Relaxed structures from a DFT study of these cases:
- the Ag-C pair (Ag on Cu's site and interstitial C) in Cu (Fm-3m); 108-site supercell
- Ag on Cu's site in Cu (Fm-3m); 108-site supercell
- interstitial C in Cu (Fm-3m); 108-site supercell

They can include metastable forms, forms that only their symmetry keeps from distorting, and reference structures, such as a clean host or a free molecule. Many lattices were held, and may come from another functional. Learned potentials proposed many of the starting structures, and made any amorphous part.

A supercell with Ag in place of Cu (1 Ag and 107 Cu atoms), relaxed in r2SCAN:
108
Lattice="0 0 10.7158 10.7158 0 0 0 10.7158 0" pbc="T T T"
Cu -0.001 0 0
Cu 3.573 0 0
Ag 7.144 0 0
Cu 1.786 1.787 0
Cu 5.312 1.832 0
Cu 8.976 1.832 0
Cu 0.014 3.586 0
Cu 3.558 3.586 0
Cu 7.144 3.571 0
Cu 1.786 5.358 0
Cu 5.356 5.358 0
Cu 8.931 5.358 0
Cu 0.014 7.13 0
Cu 3.558 7.13 0
Cu 7.144 7.145 0
Cu 1.786 8.928 0
Cu 5.312 8.884 0
Cu 8.976 8.884 0
Cu 1.786 0 1.787
Cu 5.312 0 1.832
Cu 8.976 0 1.832
Cu 0.012 1.794 1.794
Cu 3.56 1.794 1.794
Cu 7.144 1.832 1.832
Cu 1.786 3.577 1.791
Cu 5.35 3.584 1.794
Cu 8.937 3.584 1.794
Cu 0.005 5.358 1.791
Cu 3.567 5.358 1.791
Cu 7.144 5.358 1.787
Cu 1.786 7.139 1.791
Cu 5.35 7.132 1.794
Cu 8.937 7.132 1.794
Cu 0.012 8.922 1.794
Cu 3.56 8.922 1.794
Cu 7.144 8.884 1.832
Cu 0.014 0 3.586
Cu 3.558 0 3.586
Cu 7.144 0 3.571
Cu 1.786 1.791 3.577
Cu 5.35 1.794 3.584
Cu 8.937 1.794 3.584
Cu 0.004 3.576 3.576
Cu 3.568 3.576 3.576
Cu 7.144 3.586 3.586
Cu 1.786 5.358 3.576
Cu 5.353 5.358 3.577
Cu 8.935 5.358 3.577
Cu 0.004 7.14 3.576
Cu 3.568 7.14 3.576
Cu 7.144 7.13 3.586
Cu 1.786 8.925 3.577
Cu 5.35 8.922 3.584
Cu 8.937 8.922 3.584
Cu 1.786 0 5.358
Cu 5.356 0 5.358
Cu 8.931 0 5.358
Cu 0.005 1.791 5.358
Cu 3.567 1.791 5.358
Cu 7.144 1.787 5.358
Cu 1.786 3.576 5.358
Cu 5.353 3.577 5.358
Cu 8.935 3.577 5.358
Cu 0.004 5.358 5.358
Cu 3.568 5.358 5.358
Cu 7.144 5.358 5.358
Cu 1.786 7.14 5.358
Cu 5.353 7.139 5.358
Cu 8.935 7.139 5.358
Cu 0.005 8.925 5.358
Cu 3.567 8.925 5.358
Cu 7.144 8.928 5.358
Cu 0.014 0 7.13
Cu 3.558 0 7.13
Cu 7.144 0 7.145
Cu 1.786 1.791 7.139
Cu 5.35 1.794 7.132
Cu 8.937 1.794 7.132
Cu 0.004 3.576 7.14
Cu 3.568 3.576 7.14
Cu 7.144 3.586 7.13
Cu 1.786 5.358 7.14
Cu 5.353 5.358 7.139
Cu 8.935 5.358 7.139
Cu 0.004 7.14 7.14
Cu 3.568 7.14 7.14
Cu 7.144 7.13 7.13
Cu 1.786 8.925 7.139
Cu 5.35 8.922 7.132
Cu 8.937 8.922 7.132
Cu 1.786 0 8.928
Cu 5.312 0 8.884
Cu 8.976 0 8.884
Cu 0.012 1.794 8.922
Cu 3.56 1.794 8.922
Cu 7.144 1.832 8.884
Cu 1.786 3.577 8.925
Cu 5.35 3.584 8.922
Cu 8.937 3.584 8.922
Cu 0.005 5.358 8.925
Cu 3.567 5.358 8.925
Cu 7.144 5.358 8.928
Cu 1.786 7.139 8.925
Cu 5.35 7.132 8.922
Cu 8.937 7.132 8.922
Cu 0.012 8.922 8.922
Cu 3.56 8.922 8.922
Cu 7.144 8.884 8.884

A supercell with C in place of Cu (1 C and 107 Cu atoms), relaxed in r2SCAN:
108
Lattice="0 0 10.7158 10.7158 0 0 0 10.7158 0" pbc="T T T"
Cu 0.018 0 0
Cu 3.554 0 0
C 7.144 0 0
Cu 1.786 1.795 0
Cu 5.393 1.751 0
Cu 8.895 1.751 0
Cu 3.584 3.56 0
Cu 7.144 3.59 0
Cu 10.704 3.56 0
Cu 1.786 5.358 0
Cu 5.349 5.358 0
Cu 8.939 5.358 0
Cu 7.144 7.126 0
Cu 3.584 7.155 0
Cu 10.704 7.155 0
Cu 1.786 8.921 0
Cu 5.393 8.965 0
Cu 8.895 8.965 0
Cu 1.786 0 1.795
Cu 5.393 0 1.751
Cu 8.895 0 1.751
Cu 3.584 1.78 1.78
Cu 7.144 1.751 1.751
Cu 10.704 1.78 1.78
Cu 1.786 3.569 1.784
Cu 5.364 3.56 1.78
Cu 8.924 3.56 1.78
Cu 3.575 5.358 1.784
Cu 7.144 5.358 1.795
Cu 10.713 5.358 1.784
Cu 1.786 7.147 1.784
Cu 5.364 7.156 1.78
Cu 8.924 7.156 1.78
Cu 3.584 8.936 1.78
Cu 10.704 8.936 1.78
Cu 7.144 8.965 1.751
Cu 3.584 0 3.56
Cu 7.144 0 3.59
Cu 10.704 0 3.56
Cu 1.786 1.784 3.569
Cu 5.364 1.78 3.56
Cu 8.924 1.78 3.56
Cu 3.574 3.57 3.57
Cu 7.144 3.56 3.56
Cu 10.714 3.57 3.57
Cu 1.786 5.358 3.571
Cu 5.36 5.358 3.569
Cu 8.927 5.358 3.569
Cu 3.574 7.146 3.57
Cu 10.714 7.146 3.57
Cu 7.144 7.155 3.56
Cu 1.786 8.932 3.569
Cu 5.364 8.936 3.56
Cu 8.924 8.936 3.56
Cu 1.786 0 5.358
Cu 5.349 0 5.358
Cu 8.939 0 5.358
Cu 3.575 1.784 5.358
Cu 7.144 1.795 5.358
Cu 10.713 1.784 5.358
Cu 1.786 3.571 5.358
Cu 5.36 3.569 5.358
Cu 8.927 3.569 5.358
Cu -0.001 5.358 5.358
Cu 3.573 5.358 5.358
Cu 7.144 5.358 5.358
Cu 1.786 7.145 5.358
Cu 5.36 7.147 5.358
Cu 8.927 7.147 5.358
Cu 3.575 8.932 5.358
Cu 7.144 8.921 5.358
Cu 10.713 8.932 5.358
Cu 7.144 0 7.126
Cu 1.786 1.784 7.147
Cu 3.574 3.57 7.146
Cu 10.714 3.57 7.146
Cu 1.786 5.358 7.145
Cu 5.36 5.358 7.147
Cu 8.927 5.358 7.147
Cu 3.574 7.146 7.146
Cu 10.714 7.146 7.146
Cu 1.786 8.932 7.147
Cu 3.584 0 7.155
Cu 10.704 0 7.155
Cu 5.364 1.78 7.156
Cu 8.924 1.78 7.156
Cu 7.144 3.56 7.155
Cu 7.144 7.155 7.155
Cu 5.364 8.936 7.156
Cu 8.924 8.936 7.156
Cu 1.786 0 8.921
Cu 3.584 1.78 8.936
Cu 10.704 1.78 8.936
Cu 1.786 3.569 8.932
Cu 5.364 3.56 8.936
Cu 8.924 3.56 8.936
Cu 3.575 5.358 8.932
Cu 7.144 5.358 8.921
Cu 10.713 5.358 8.932
Cu 1.786 7.147 8.932
Cu 5.364 7.156 8.936
Cu 8.924 7.156 8.936
Cu 3.584 8.936 8.936
Cu 10.704 8.936 8.936
Cu 5.393 0 8.965
Cu 8.895 0 8.965
Cu 7.144 1.751 8.965
Cu 7.144 8.965 8.965

A supercell with C in place of Cu (1 C and 107 Cu atoms), relaxed in r2SCAN:
108
Lattice="0 0 10.7158 10.7158 0 0 0 10.7158 0" pbc="T T T"
Cu 0.005 0 0
Cu 3.563 0 0
C 5.619 0 0
Cu 1.795 1.79 0
Cu 8.929 1.774 0
Cu 5.377 1.877 0
Cu 0.002 3.569 0
Cu 3.562 3.592 0
Cu 7.168 3.589 0
Cu 1.774 5.358 0
Cu 5.362 5.358 0
Cu 8.942 5.358 0
Cu 0.002 7.147 0
Cu 3.562 7.124 0
Cu 7.168 7.127 0
Cu 5.377 8.839 0
Cu 1.795 8.926 0
Cu 8.929 8.942 0
Cu 1.795 0 1.79
Cu 8.929 0 1.774
Cu 3.565 1.805 1.805
Cu 7.159 1.781 1.781
Cu 10.714 1.784 1.784
Cu 1.777 3.574 1.788
Cu 5.361 3.591 1.801
Cu 8.93 3.564 1.782
Cu 3.559 5.358 1.796
Cu 7.157 5.358 1.795
Cu 10.708 5.358 1.788
Cu 1.777 7.142 1.788
Cu 5.361 7.125 1.801
Cu 8.93 7.151 1.782
Cu 3.565 8.91 1.805
Cu 7.159 8.935 1.781
Cu 10.714 8.931 1.784
Cu 5.377 0 1.877
Cu 0.002 0 3.569
Cu 3.562 0 3.592
Cu 7.168 0 3.589
Cu 1.777 1.788 3.574
Cu 5.361 1.801 3.591
Cu 8.93 1.782 3.564
Cu 3.564 3.579 3.579
Cu 7.146 3.575 3.575
Cu 10.708 3.572 3.572
Cu 1.771 5.358 3.575
Cu 5.356 5.358 3.58
Cu 8.931 5.358 3.572
Cu 3.564 7.136 3.579
Cu 7.146 7.141 3.575
Cu 10.708 7.144 3.572
Cu 1.777 8.928 3.574
Cu 5.361 8.915 3.591
Cu 8.93 8.934 3.564
Cu 1.774 0 5.358
Cu 5.362 0 5.358
Cu 8.942 0 5.358
Cu 3.559 1.796 5.358
Cu 7.157 1.795 5.358
Cu 10.708 1.788 5.358
Cu 1.771 3.575 5.358
Cu 5.356 3.58 5.358
Cu 8.931 3.572 5.358
Cu 3.555 5.358 5.358
Cu 7.148 5.358 5.358
Cu 10.705 5.358 5.358
Cu 1.771 7.14 5.358
Cu 5.356 7.136 5.358
Cu 8.931 7.144 5.358
Cu 3.559 8.92 5.358
Cu 7.157 8.921 5.358
Cu 10.708 8.928 5.358
Cu 0.002 0 7.147
Cu 3.562 0 7.124
Cu 7.168 0 7.127
Cu 1.777 1.788 7.142
Cu 5.361 1.801 7.125
Cu 3.564 3.579 7.136
Cu 7.146 3.575 7.141
Cu 10.708 3.572 7.144
Cu 1.771 5.358 7.14
Cu 5.356 5.358 7.136
Cu 8.931 5.358 7.144
Cu 3.564 7.136 7.136
Cu 7.146 7.141 7.141
Cu 10.708 7.144 7.144
Cu 1.777 8.928 7.142
Cu 5.361 8.915 7.125
Cu 8.93 1.782 7.151
Cu 8.93 8.934 7.151
Cu 5.377 0 8.839
Cu 1.795 0 8.926
Cu 8.929 0 8.942
Cu 3.565 1.805 8.91
Cu 7.159 1.781 8.935
Cu 10.714 1.784 8.931
Cu 1.777 3.574 8.928
Cu 5.361 3.591 8.915
Cu 8.93 3.564 8.934
Cu 3.559 5.358 8.92
Cu 7.157 5.358 8.921
Cu 10.708 5.358 8.928
Cu 1.777 7.142 8.928
Cu 5.361 7.125 8.915
Cu 8.93 7.151 8.934
Cu 3.565 8.91 8.91
Cu 7.159 8.935 8.935
Cu 10.714 8.931 8.931

A supercell with interstitial C (1 C and 108 Cu atoms), relaxed in r2SCAN:
109
Lattice="0 0 10.7158 10.7158 0 0 0 10.7158 0" pbc="T T T"
Cu 0 1.665 1.786
Cu 3.597 1.765 1.786
Cu 7.119 1.765 1.786
C 0 3.572 1.786
Cu 1.907 3.572 1.786
Cu 5.358 3.572 1.786
Cu 8.809 3.572 1.786
Cu 3.597 5.379 1.786
Cu 7.119 5.379 1.786
Cu 0 5.479 1.786
Cu 1.807 7.169 1.786
Cu 5.358 7.155 1.786
Cu 8.908 7.169 1.786
Cu 0 8.93 1.786
Cu 3.583 8.93 1.786
Cu 7.133 8.93 1.786
Cu 1.807 10.691 1.786
Cu 5.358 10.704 1.786
Cu 8.908 10.691 1.786
Cu 1.808 1.764 3.594
Cu 5.358 1.773 3.585
Cu 8.908 1.764 3.594
Cu 3.597 3.572 3.593
Cu 7.119 3.572 3.593
Cu 1.808 5.38 3.594
Cu 5.358 5.371 3.585
Cu 8.908 5.38 3.594
Cu 0 7.169 3.593
Cu 3.58 7.152 3.578
Cu 7.135 7.152 3.578
Cu 1.799 8.93 3.585
Cu 5.358 8.93 3.58
Cu 8.916 8.93 3.585
Cu 0 10.691 3.593
Cu 3.58 10.707 3.578
Cu 7.135 10.707 3.578
Cu 0 3.572 3.693
Cu 0 1.765 5.383
Cu 3.58 1.78 5.366
Cu 7.135 1.78 5.366
Cu 1.807 3.572 5.383
Cu 5.358 3.572 5.369
Cu 8.908 3.572 5.383
Cu 0 5.379 5.383
Cu 3.58 5.364 5.366
Cu 7.135 5.364 5.366
Cu 1.792 7.152 5.366
Cu 5.358 7.151 5.365
Cu 8.923 7.152 5.366
Cu 0 8.93 5.369
Cu 3.579 8.93 5.365
Cu 7.137 8.93 5.365
Cu 1.792 10.707 5.366
Cu 5.358 10.709 5.365
Cu 8.923 10.707 5.366
Cu 1.799 1.773 7.144
Cu 5.358 1.778 7.144
Cu 8.916 1.773 7.144
Cu 0 3.572 7.144
Cu 3.583 3.572 7.144
Cu 7.133 3.572 7.144
Cu 1.799 5.371 7.144
Cu 5.358 5.366 7.144
Cu 8.916 5.371 7.144
Cu 0 7.155 7.144
Cu 3.579 7.151 7.144
Cu 7.137 7.151 7.144
Cu 1.794 8.93 7.144
Cu 5.358 8.93 7.144
Cu 8.921 8.93 7.144
Cu 0 10.704 7.144
Cu 3.579 10.709 7.144
Cu 7.137 10.709 7.144
Cu 0 1.765 8.905
Cu 3.58 1.78 8.921
Cu 7.135 1.78 8.921
Cu 1.807 3.572 8.905
Cu 5.358 3.572 8.918
Cu 8.908 3.572 8.905
Cu 0 5.379 8.905
Cu 3.58 5.364 8.921
Cu 7.135 5.364 8.921
Cu 1.792 7.152 8.921
Cu 5.358 7.151 8.923
Cu 8.923 7.152 8.921
Cu 0 8.93 8.918
Cu 3.579 8.93 8.923
Cu 7.137 8.93 8.923
Cu 1.792 10.707 8.921
Cu 5.358 10.709 8.923
Cu 8.923 10.707 8.921
Cu 0 3.572 10.594
Cu 1.808 1.764 10.693
Cu 5.358 1.773 10.702
Cu 8.908 1.764 10.693
Cu 3.597 3.572 10.694
Cu 7.119 3.572 10.694
Cu 1.808 5.38 10.693
Cu 5.358 5.371 10.702
Cu 8.908 5.38 10.693
Cu 0 7.169 10.694
Cu 3.58 7.152 10.709
Cu 7.135 7.152 10.709
Cu 1.799 8.93 10.702
Cu 5.358 8.93 10.707
Cu 8.916 8.93 10.702
Cu 0 10.691 10.694
Cu 3.58 10.707 10.709
Cu 7.135 10.707 10.709

A supercell with interstitial C (1 C and 108 Cu atoms), relaxed in r2SCAN:
109
Lattice="0 0 10.7158 10.7158 0 0 0 10.7158 0" pbc="T T T"
C 9.823 2.679 0.893
Cu 3.575 1.778 1.794
Cu 7.115 1.776 1.796
Cu 1.815 3.582 1.796
Cu 5.355 3.58 1.794
Cu 0.01 5.387 1.796
Cu 3.579 5.369 1.792
Cu 7.085 5.417 1.8
Cu 8.922 7.147 1.794
Cu 1.797 7.151 1.792
Cu 5.343 7.159 1.792
Cu 0.008 8.927 1.794
Cu 3.587 8.915 1.792
Cu 7.133 8.922 1.792
Cu 1.845 10.657 1.8
Cu 5.351 10.705 1.792
Cu 8.92 10.686 1.796
Cu 0.156 1.63 1.942
Cu 8.774 3.728 1.942
Cu 1.845 1.771 3.631
Cu 5.351 1.78 3.583
Cu 8.92 1.776 3.601
Cu 0.01 3.582 3.601
Cu 3.579 3.577 3.583
Cu 7.085 3.586 3.631
Cu 1.79 5.362 3.576
Cu 5.341 5.374 3.588
Cu 8.915 5.417 3.631
Cu 3.574 7.146 3.582
Cu 0.006 7.151 3.583
Cu 7.128 7.161 3.588
Cu 1.802 8.913 3.588
Cu 5.356 8.928 3.582
Cu 8.924 8.922 3.583
Cu 0.014 10.657 3.631
Cu 3.589 10.7 3.588
Cu 7.14 10.712 3.576
Cu 0.008 1.778 5.361
Cu 3.587 1.78 5.373
Cu 7.133 1.78 5.365
Cu 1.797 3.577 5.365
Cu 5.343 3.578 5.373
Cu 8.922 3.58 5.361
Cu 0.006 5.369 5.365
Cu 3.574 5.368 5.36
Cu 7.128 5.374 5.375
Cu 1.796 7.146 5.36
Cu 5.352 7.149 5.364
Cu 8.924 7.159 5.373
Cu 0.006 8.915 5.373
Cu 3.578 8.924 5.364
Cu 7.133 8.928 5.36
Cu 1.802 10.7 5.375
Cu 5.356 10.705 5.36
Cu 8.924 10.705 5.365
Cu 1.797 1.78 7.136
Cu 5.343 1.78 7.129
Cu 8.922 1.778 7.141
Cu 0.008 3.58 7.141
Cu 3.587 3.578 7.129
Cu 7.133 3.577 7.136
Cu 1.802 5.374 7.127
Cu 5.356 5.368 7.142
Cu 8.924 5.369 7.136
Cu 3.578 7.149 7.138
Cu 7.133 7.146 7.142
Cu 0.006 7.159 7.129
Cu 1.796 8.928 7.142
Cu 5.352 8.924 7.138
Cu 8.924 8.915 7.129
Cu 0.006 10.705 7.136
Cu 3.574 10.705 7.142
Cu 7.128 10.7 7.127
Cu 0.01 1.776 8.9
Cu 3.579 1.78 8.919
Cu 7.085 1.771 8.871
Cu 1.845 3.586 8.871
Cu 5.351 3.577 8.919
Cu 8.92 3.582 8.9
Cu 0.014 5.417 8.871
Cu 3.589 5.374 8.914
Cu 7.14 5.362 8.926
Cu 5.356 7.146 8.919
Cu 1.802 7.161 8.914
Cu 8.924 7.151 8.919
Cu 0.006 8.922 8.919
Cu 3.574 8.928 8.919
Cu 7.128 8.913 8.914
Cu 1.79 10.712 8.926
Cu 5.341 10.7 8.914
Cu 8.915 10.657 8.871
Cu 8.774 1.63 10.56
Cu 0.156 3.728 10.56
Cu 1.815 1.776 10.706
Cu 5.355 1.778 10.708
Cu 3.575 3.58 10.708
Cu 7.115 3.582 10.706
Cu 1.845 5.417 10.701
Cu 5.351 5.369 10.71
Cu 8.92 5.387 10.706
Cu 0.008 7.147 10.708
Cu 3.587 7.159 10.709
Cu 7.133 7.151 10.71
Cu 1.797 8.922 10.71
Cu 5.343 8.915 10.709
Cu 8.922 8.927 10.708
Cu 0.01 10.686 10.706
Cu 3.579 10.705 10.71
Cu 7.085 10.657 10.701

A supercell with Ag in place of Cu and interstitial C (1 Ag, 1 C and 107 Cu atoms), relaxed in r2SCAN:
109
Lattice="0 0 10.7158 10.7158 0 0 0 10.7158 0" pbc="T T T"
Cu 1.786 0 1.785
Cu 5.24 0 1.799
Cu 9.048 0 1.799
Cu 0.023 1.805 1.789
Cu 3.549 1.805 1.789
Cu 7.144 1.904 1.799
Cu 1.786 3.582 1.788
Cu 5.339 3.595 1.789
Cu 8.949 3.595 1.789
Cu 0.01 5.358 1.788
Cu 3.562 5.358 1.788
Cu 7.144 5.358 1.785
Cu 1.786 7.134 1.788
Cu 5.339 7.121 1.789
Cu 8.949 7.121 1.789
Cu 7.144 8.812 1.799
Cu 0.023 8.911 1.789
Cu 3.549 8.911 1.789
C 7.144 0 1.998
Cu 0.025 0 3.598
Cu 3.547 0 3.598
Cu 1.786 1.799 3.578
Cu 5.341 1.802 3.609
Cu 8.946 1.802 3.609
Cu 0.006 3.578 3.571
Cu 3.566 3.578 3.571
Cu 7.144 3.597 3.598
Cu 1.786 5.358 3.571
Cu 5.344 5.358 3.578
Cu 8.943 5.358 3.578
Cu 0.006 7.138 3.571
Cu 3.566 7.138 3.571
Cu 7.144 7.119 3.598
Cu 1.786 8.916 3.578
Cu 5.341 8.913 3.609
Cu 8.946 8.913 3.609
Cu 7.144 0 3.85
Cu 1.786 0 5.355
Cu 5.308 0 5.425
Cu 8.98 0 5.425
Cu 0.016 1.799 5.36
Cu 3.555 1.799 5.36
Cu 7.144 1.836 5.425
Cu 1.786 3.583 5.351
Cu 5.345 3.588 5.36
Cu 8.943 3.588 5.36
Cu 0.011 5.358 5.351
Cu 3.561 5.358 5.351
Cu 7.144 5.358 5.355
Cu 1.786 7.133 5.351
Cu 5.345 7.127 5.36
Cu 8.943 7.127 5.36
Cu 0.016 8.917 5.36
Cu 3.555 8.917 5.36
Cu 7.144 8.88 5.425
Cu 0.048 0 7.134
Cu 3.524 0 7.134
Cu 1.786 1.805 7.135
Cu 5.325 1.819 7.139
Cu 8.962 1.819 7.139
Cu 0.017 3.588 7.135
Cu 3.555 3.588 7.135
Cu 7.144 3.62 7.134
Cu 1.786 5.358 7.132
Cu 5.338 5.358 7.135
Cu 8.949 5.358 7.135
Cu 0.017 7.127 7.135
Cu 3.555 7.127 7.135
Cu 7.144 7.096 7.134
Cu 1.786 8.91 7.135
Cu 5.325 8.897 7.139
Cu 8.962 8.897 7.139
Cu 7.144 0 7.154
Cu 5.27 0 8.845
Cu 9.017 0 8.845
Cu 7.144 1.873 8.845
Cu 7.144 8.842 8.845
Cu 1.786 0 8.926
Cu 0.028 1.805 8.915
Cu 3.544 1.805 8.915
Cu 1.786 3.587 8.921
Cu 5.339 3.6 8.915
Cu 8.949 3.6 8.915
Cu 0.015 5.358 8.921
Cu 3.557 5.358 8.921
Cu 7.144 5.358 8.926
Cu 1.786 7.129 8.921
Cu 5.339 7.116 8.915
Cu 8.949 7.116 8.915
Cu 0.028 8.911 8.915
Cu 3.544 8.911 8.915
Ag 7.144 0 10.555
Cu 0.019 0 10.696
Cu 3.553 0 10.696
Cu 1.786 1.798 10.707
Cu 5.295 1.849 10.684
Cu 8.992 1.849 10.684
Cu 0.021 3.593 10.712
Cu 3.551 3.593 10.712
Cu 7.144 3.591 10.696
Cu 1.786 5.358 10.713
Cu 5.345 5.358 10.707
Cu 8.942 5.358 10.707
Cu 0.021 7.123 10.712
Cu 3.551 7.123 10.712
Cu 7.144 7.125 10.696
Cu 1.786 8.917 10.707
Cu 5.295 8.867 10.684
Cu 8.992 8.867 10.684

A supercell with Ag in place of Cu and interstitial C (1 Ag, 1 C and 107 Cu atoms), relaxed in r2SCAN:
109
Lattice="0 0 10.7158 10.7158 0 0 0 10.7158 0" pbc="T T T"
Cu 5.312 1.832 -0.001
Cu 1.807 0.021 1.787
Cu 5.29 0.018 1.833
Cu 8.989 0.14 1.845
Cu 0.038 1.827 1.793
Cu 3.56 1.804 1.793
Cu 7.126 1.854 1.833
Cu 1.798 3.58 1.789
Cu 5.34 3.584 1.793
Cu 8.937 3.586 1.794
Cu 0.022 5.338 1.79
Cu 3.564 5.346 1.789
Cu 7.123 5.337 1.787
Cu 8.932 7.031 1.788
Cu 1.806 7.122 1.79
Cu 5.317 7.106 1.793
Cu 0.112 8.928 1.788
Cu 3.558 8.922 1.794
Cu 7.004 8.87 1.845
C 8.909 8.951 1.765
Cu 0.037 0.025 3.609
Cu 3.556 0.014 3.599
Cu 7.12 0.024 3.593
Cu 1.796 1.801 3.583
Cu 5.342 1.802 3.589
Cu 8.937 1.827 3.61
Cu 0.017 3.579 3.589
Cu 3.568 3.576 3.584
Cu 7.13 3.588 3.599
Cu 5.343 5.348 3.583
Cu 8.933 5.338 3.594
Cu 1.793 5.351 3.581
Cu 0.022 7.122 3.594
Cu 3.564 7.126 3.589
Cu 7.119 7.107 3.609
Cu 1.806 8.926 3.594
Cu 5.317 8.923 3.61
Cu 8.932 8.928 3.684
Cu 1.795 0.007 5.367
Cu 5.348 0.007 5.367
Cu 8.93 0.021 5.379
Cu 0.011 1.801 5.368
Cu 3.569 1.797 5.366
Cu 7.137 1.796 5.367
Cu 1.794 3.575 5.366
Cu 5.347 3.575 5.366
Cu 8.933 3.58 5.37
Cu 7.137 5.349 5.367
Cu 0.009 5.351 5.365
Cu 3.569 5.35 5.366
Cu 1.793 7.135 5.365
Cu 5.343 7.132 5.368
Cu 8.933 7.122 5.378
Cu 0.022 8.926 5.378
Cu 3.564 8.926 5.37
Cu 7.123 8.929 5.379
Cu 0.027 0.014 7.128
Cu 3.561 0.008 7.133
Cu 7.132 0.011 7.146
Cu 1.794 1.797 7.141
Cu 5.347 1.797 7.137
Cu 8.937 1.804 7.132
Cu 0.012 3.576 7.14
Cu 3.57 3.574 7.142
Cu 7.136 3.583 7.133
Cu 5.347 5.35 7.141
Cu 8.933 5.346 7.136
Cu 1.794 5.35 7.14
Cu 0.017 7.126 7.136
Cu 3.568 7.132 7.14
Cu 7.13 7.117 7.128
Cu 1.798 8.926 7.136
Cu 5.34 8.923 7.132
Cu 8.937 8.922 7.13
Cu 1.795 0.007 8.92
Cu 5.312 0.001 8.884
Cu 8.977 0.018 8.862
Cu 0.017 1.802 8.914
Cu 3.565 1.797 8.919
Cu 7.143 1.832 8.884
Cu 1.794 3.575 8.919
Cu 5.347 3.579 8.919
Cu 8.937 3.584 8.912
Cu 0.011 5.348 8.915
Cu 3.569 5.35 8.919
Cu 7.137 5.349 8.92
Cu 1.796 7.132 8.915
Cu 5.342 7.127 8.914
Cu 8.937 7.106 8.889
Cu 0.038 8.923 8.889
Cu 3.56 8.923 8.912
Cu 7.126 8.883 8.862
Cu 8.989 8.87 10.576
Cu 0.021 0.024 10.692
Cu 3.574 0.011 10.704
Ag 7.142 0.002 10.714
Cu 1.795 1.796 10.709
Cu 8.977 1.854 10.698
Cu 0.027 3.588 10.702
Cu 3.561 3.583 10.708
Cu 7.132 3.57 10.704
Cu 1.795 5.349 10.709
Cu 5.348 5.349 10.709
Cu 8.93 5.337 10.695
Cu 0.037 7.107 10.69
Cu 3.556 7.117 10.702
Cu 7.12 7.122 10.692
Cu 1.807 8.929 10.695
Cu 5.29 8.883 10.698

A supercell with Ag in place of Cu and interstitial C (1 Ag, 1 C and 107 Cu atoms), relaxed in r2SCAN:
109
Lattice="0 0 10.7158 10.7158 0 0 0 10.7158 0" pbc="T T T"
Ag 7.16 0 0.019
Cu 10.683 0 0.027
Cu 1.763 1.808 0.021
Cu 8.971 1.845 0.014
Cu 5.334 1.854 0.024
Cu 0.005 3.595 0.007
Cu 3.56 3.607 0.02
Cu 7.151 3.578 0.005
Cu 1.775 5.358 0.013
Cu 5.37 5.358 0.013
Cu 8.929 5.358 0.009
Cu 0.005 7.121 0.007
Cu 3.56 7.109 0.02
Cu 7.151 7.138 0.005
Cu 1.763 8.908 0.021
Cu 5.334 8.862 0.024
Cu 8.971 8.87 0.014
Cu 3.578 0 0.125
Cu 1.764 0 1.813
Cu 8.974 0 1.847
Cu 0.003 1.8 1.802
Cu 3.561 1.813 1.819
Cu 7.149 1.838 1.839
Cu 1.781 3.584 1.798
Cu 5.356 3.593 1.803
Cu 8.936 3.591 1.8
Cu -0.001 5.358 1.797
Cu 3.568 5.358 1.801
Cu 7.15 5.358 1.793
Cu 1.781 7.132 1.798
Cu 5.356 7.123 1.803
Cu 8.936 7.125 1.8
Cu 0.003 8.916 1.802
Cu 3.561 8.903 1.819
Cu 7.149 8.878 1.839
Cu 5.332 0 1.863
Cu 0.006 0 3.587
Cu 3.556 0 3.591
Cu 7.155 0 3.57
Cu 1.774 1.803 3.578
Cu 5.363 1.808 3.586
Cu 8.938 1.804 3.582
Cu -0.001 3.583 3.576
Cu 3.568 3.587 3.577
Cu 7.151 3.594 3.585
Cu 1.779 5.358 3.576
Cu 5.361 5.358 3.577
Cu 8.936 5.358 3.576
Cu -0.001 7.132 3.576
Cu 3.568 7.129 3.577
Cu 7.151 7.121 3.585
Cu 1.774 8.912 3.578
Cu 5.363 8.908 3.586
Cu 8.938 8.912 3.582
Cu 1.767 0 5.34
Cu 5.38 0 5.334
Cu 8.933 0 5.34
Cu 3.568 1.811 5.337
Cu 7.155 1.796 5.345
Cu 10.713 1.798 5.35
Cu 5.36 3.588 5.349
Cu 3.569 5.358 5.349
Cu 5.36 7.128 5.349
Cu 3.568 8.905 5.337
Cu 7.155 8.92 5.345
Cu 10.713 8.918 5.35
Cu 1.781 3.583 5.353
Cu 8.936 3.585 5.351
Cu 7.152 5.358 5.352
Cu 10.714 5.358 5.352
Cu 1.781 7.133 5.353
Cu 8.936 7.131 5.351
Cu 3.567 0 7.022
Cu 7.179 0 7.112
Cu 10.698 0 7.105
Cu 1.764 1.81 7.122
Cu 5.377 1.821 7.104
Cu 8.937 1.807 7.118
Cu 3.569 3.599 7.122
Cu 7.154 3.594 7.124
Cu 10.712 3.585 7.135
Cu 1.775 5.358 7.13
Cu 5.368 5.358 7.128
Cu 8.935 5.358 7.133
Cu 3.569 7.117 7.122
Cu 7.154 7.122 7.124
Cu 10.712 7.131 7.135
Cu 1.764 8.906 7.122
Cu 5.377 8.895 7.104
Cu 8.937 8.908 7.118
Cu 5.441 0 8.846
Cu 1.644 0 8.93
C 3.542 0 8.938
Cu 8.976 0 8.884
Cu 7.166 1.844 8.884
Cu 10.696 1.82 8.923
Cu 3.566 1.908 8.924
Cu 1.767 3.6 8.927
Cu 5.373 3.605 8.922
Cu 8.934 3.595 8.923
Cu 3.569 5.358 8.926
Cu 7.154 5.358 8.929
Cu 10.709 5.358 8.927
Cu 1.767 7.116 8.927
Cu 5.373 7.11 8.922
Cu 8.934 7.121 8.923
Cu 3.566 8.807 8.924
Cu 7.166 8.872 8.884
Cu 10.696 8.896 8.923
